Relaxed crystal structures

AgMgGaSe3 (Cm), relaxed in HSEsol:
{"group": "Cm", "cell": {"a": 13.657, "b": 4.044, "c": 5.979, "beta": 115.69}, "sites": [["Ag", "2a", 0, 0, 0], ["Mg", "2a", 0.3276, 0, 0.3194], ["Ga", "2a", 0.6593, 0, 0.6714], ["Se", "2a", 0.166, 0, 0.4393], ["Se", "2a", 0.4989, 0, 0.7224], ["Se", "2a", 0.8191, 0, 0.0551]]}

MgGa2SiAs4 (I-42m), relaxed in HSEsol:
{"group": "I-42m", "cell": {"a": 5.734, "c": 11.026}, "sites": [["Mg", "2a", 0, 0, 0], ["Si", "2b", 0, 0, 0.5], ["Ga", "4d", 0, 0.5, 0.25], ["As", "8i", 0.2664, 0.2664, 0.1252]]}

GaAlAs2 (I-42d), relaxed in HSEsol:
{"group": "I-42d", "cell": {"a": 5.637, "c": 11.285}, "sites": [["Al", "4a", 0, 0, 0], ["Ga", "4b", 0, 0, 0.5], ["As", "8d", 0.2505, 0.25, 0.125]]}

Ga3AlAs4 (I-42m), relaxed in HSEsol:
{"group": "I-42m", "cell": {"a": 5.633, "c": 11.267}, "sites": [["Al", "2a", 0, 0, 0], ["Ga", "2b", 0, 0, 0.5], ["Ga", "4d", 0, 0.5, 0.25], ["As", "8i", 0.2503, 0.2503, 0.125]]}

ZnGaAlSiAs4 (I-4), relaxed in HSEsol:
{"group": "I-4", "cell": {"a": 5.61, "c": 11.06}, "sites": [["Zn", "2a", 0, 0, 0], ["Si", "2b", 0, 0, 0.5], ["Ga", "2c", 0, 0.5, 0.25], ["Al", "2d", 0, 0.5, 0.75], ["As", "8g", 0.2573, 0.2579, 0.1221]]}

Ga5Al3As8 (P-4), relaxed in HSEsol:
{"group": "P-4", "cell": {"a": 5.643, "c": 11.249}, "sites": [["Ga", "1a", 0, 0, 0], ["Ga", "1b", 0, 0, 0.5], ["Ga", "1c", 0.5, 0.5, 0], ["Al", "1d", 0.5, 0.5, 0.5], ["Al", "2g", 0, 0.5, 0.2499], ["Ga", "2g", 0, 0.5, 0.7504], ["As", "4h", 0.2504, 0.2499, 0.1249], ["As", "4h", 0.7506, 0.7497, 0.6252]]}

Ga3Al2As5 (C2), relaxed in HSEsol:
{"group": "C2", "cell": {"a": 12.606, "b": 5.638, "c": 8.911, "beta": 135.01}, "sites": [["Ga", "2a", 0, 0, 0], ["Ga", "4c", 0.7997, -0.0003, 0.4001], ["Al", "4c", 0.4001, -0.0009, 0.2002], ["As", "4c", 0.2, 0.2495, 0.1003], ["As", "4c", 0.6001, 0.2499, 0.3], ["As", "2b", 0, 0.2483, 0.5]]}

Ga2AlAs3 (Imm2), relaxed in HSEsol:
{"group": "Imm2", "cell": {"a": 3.991, "b": 11.969, "c": 5.621}, "sites": [["Al", "2a", 0, 0, 0], ["Ga", "4d", 0, 0.3331, -0.0008], ["As", "2b", 0, 0.5, 0.7499], ["As", "4d", 0, 0.8332, 0.749]]}

Ga2AlAs3 (C2), relaxed in HSEsol:
{"group": "C2", "cell": {"a": 12.604, "b": 5.635, "c": 11.96, "beta": 108.45}, "sites": [["Al", "2a", 0, 0, 0], ["Ga", "4c", 0.3332, -0.0003, 0.1111], ["Ga", "4c", 0.6668, -0.0001, 0.2221], ["Ga", "4c", -0.0002, -0.0004, 0.3329], ["Al", "4c", 0.3335, -0.0006, 0.4445], ["As", "4c", 0.6668, 0.2494, 0.0556], ["As", "4c", 0, 0.2504, 0.1667], ["As", "4c", 0.3333, 0.2498, 0.2776], ["As", "4c", 0.6665, 0.2499, 0.3886], ["As", "2b", 0, 0.2484, 0.5]]}

Ga2AlAs3 (P3m1), relaxed in HSEsol:
{"group": "P3m1", "cell": {"a": 3.986, "c": 9.76}, "sites": [["Al", "1a", 0, 0, 0], ["Ga", "1b", "1/3", "2/3", 0.3343], ["Ga", "1c", "2/3", "1/3", 0.6668], ["As", "1a", 0, 0, 0.2507], ["As", "1b", "1/3", "2/3", 0.5839], ["As", "1c", "2/3", "1/3", 0.9171]]}

Ga2AlAs3 (Cmc21), relaxed in HSEsol:
{"group": "Cmc2_1", "cell": {"a": 11.921, "b": 6.881, "c": 6.545}, "sites": [["Al", "4a", 0, 0.3334, 0], ["Ga", "8b", 0.3331, 0.3335, 0.0004], ["As", "4a", 0, 0.3325, 0.3744], ["As", "8b", 0.333, 0.3336, 0.3741]]}
